Relaxed surfaces of CdMgSe2 (P-4m2)

Miller indices refer to the conventional cell with roughly a = 4.3 Å, c = 6.0 Å. A slab's termination, or an adsorbate's site, needn't be the most stable one. Unless it was free, the lattice is the bulk crystal's, which may come from another functional.

A (100) slab (4 Cd, 4 Mg and 8 Se atoms), relaxed in r2SCAN+rVV10 with the first 8 atoms held:
16
Lattice="4.2627 0 0 0 5.9815 0 0 0 29.2996" pbc="T T F"
Cd 0 0 11.453
Se 2.131 1.562 11.453
Mg 2.131 2.991 13.584
Se 0 4.42 13.584
Cd 0 0 15.715
Se 2.131 1.562 15.715
Mg 2.131 2.991 17.847
Se 0 4.42 17.847
Se 2.131 1.671 7.055
Cd 0 0.397 7.694
Mg 2.131 2.955 9.255
Se 0 4.382 9.346
Se 2.131 1.529 19.954
Cd 0 5.921 20.067
Mg 2.131 3.369 21.688
Se 0 4.531 22.294

A (112) slab (7 Cd, 7 Mg and 14 Se atoms), relaxed in r2SCAN+rVV10:
28
Lattice="6.0284 0 0 0 8.4924 0 0 0 27.2127" pbc="T T F"
Se 4.518 2.044 7.007
Se 4.414 6.377 7.119
Cd 5.67 4.225 7.729
Mg 5.709 8.438 7.68
Cd 3.136 2.077 9.233
Mg 3.074 6.323 9.279
Se 1.585 8.414 9.33
Se 1.593 4.229 9.449
Se 4.584 6.254 11.398
Se 4.573 2.108 11.501
Mg 0.076 4.176 11.524
Cd 0.066 8.433 11.506
Mg 3.095 2.04 13.606
Se 1.598 4.125 13.573
Cd 3.127 6.286 13.606
Se 1.598 8.448 13.64
Se 4.573 1.973 15.712
Cd 0.066 4.14 15.707
Mg 0.076 8.396 15.689
Se 4.584 6.319 15.814
Se 1.593 8.344 17.764
Se 1.585 4.159 17.883
Mg 3.074 6.25 17.934
Cd 3.136 2.003 17.98
Mg 5.709 4.134 19.533
Cd 5.67 8.347 19.484
Se 4.414 6.196 20.094
Se 4.518 2.037 20.205

A (001) slab (6 Cd, 6 Mg and 12 Se atoms), relaxed in r2SCAN+rVV10:
24
Lattice="6.0284 0 0 0 6.0284 0 0 0 32.3246" pbc="T T F"
Cd 0 0 8.516
Se 1.722 1.722 8.705
Se 4.307 4.307 8.705
Mg 3.014 0 10.169
Mg 0 3.014 10.169
Se 4.556 1.473 11.612
Se 1.473 4.556 11.612
Cd 3.014 3.014 13.111
Cd 0 0 13.234
Se 1.532 1.532 14.733
Se 4.497 4.497 14.733
Mg 3.014 0 16.162
Mg 0 3.014 16.162
Se 4.546 1.483 17.591
Se 1.483 4.546 17.591
Cd 3.014 3.014 19.091
Cd 0 0 19.214
Se 1.542 1.542 20.712
Se 4.487 4.487 20.712
Mg 3.014 0 22.156
Mg 0 3.014 22.156
Se 4.736 1.292 23.619
Se 1.292 4.736 23.619
Cd 3.014 3.014 23.809

A (113) slab (14 Cd, 14 Mg and 28 Se atoms), relaxed in r2SCAN+rVV10 with the first 22 atoms held:
56
Lattice="11.2532 0 0 -3.2295 11.6163 0 0 0 26.0207" pbc="T T F"
Se 7.143 0.422 10.876
Se 5.529 6.23 10.876
Cd 7.974 5.345 11.347
Cd 6.359 11.153 11.347
Se -0.027 1.557 11.819
Se -1.642 7.365 11.819
Mg 2.347 0.653 12.179
Mg 0.732 6.461 12.179
Se 3.914 2.652 12.539
Se 2.299 8.461 12.539
Cd 6.359 1.768 13.01
Cd 4.744 7.576 13.01
Se 7.996 3.787 13.482
Se 6.382 9.596 13.482
Mg 10.371 2.883 13.842
Mg 8.756 8.691 13.842
Se 0.684 4.883 14.202
Se -0.93 10.691 14.202
Cd 3.129 3.999 14.673
Cd 1.515 9.807 14.673
Se 6.382 0.21 15.145
Se 4.767 6.018 15.145
Se -1.077 8.236 7.281
Se 0.818 1.396 7.56
Se 3.014 8.972 8.298
Mg -1.949 10.582 8.268
Se 4.906 3.321 8.382
Cd 1.032 7.326 8.498
Cd 3.169 1.52 8.574
Se 8.819 4.218 9.108
Mg 5.106 8.092 9.229
Se 7.037 9.68 9.215
Mg 7.041 2.472 9.349
Cd 8.87 7.708 9.383
Cd -0.133 2.954 9.505
Se 1.439 5.189 10.037
Se -0.117 10.964 10.132
Mg 3.856 4.314 10.486
Mg 2.262 10.077 10.459
Mg 5.591 11.1 15.529
Mg 7.178 5.161 15.56
Se 8.727 7.184 15.892
Se 10.455 1.446 15.997
Cd 1.718 0.349 16.518
Mg 5.495 2.026 16.719
Cd 1.111 5.473 16.67
Mg 4.092 7.846 16.733
Se 1.632 8.13 16.765
Se 3.053 2.612 16.925
Cd 9.557 3.425 17.53
Cd 7.669 9.093 17.455
Se 7.005 3.767 17.666
Mg -0.738 7.76 17.742
Se 5.268 9.774 17.7
Se -1.482 10.127 18.461
Se -0.336 5.295 18.735
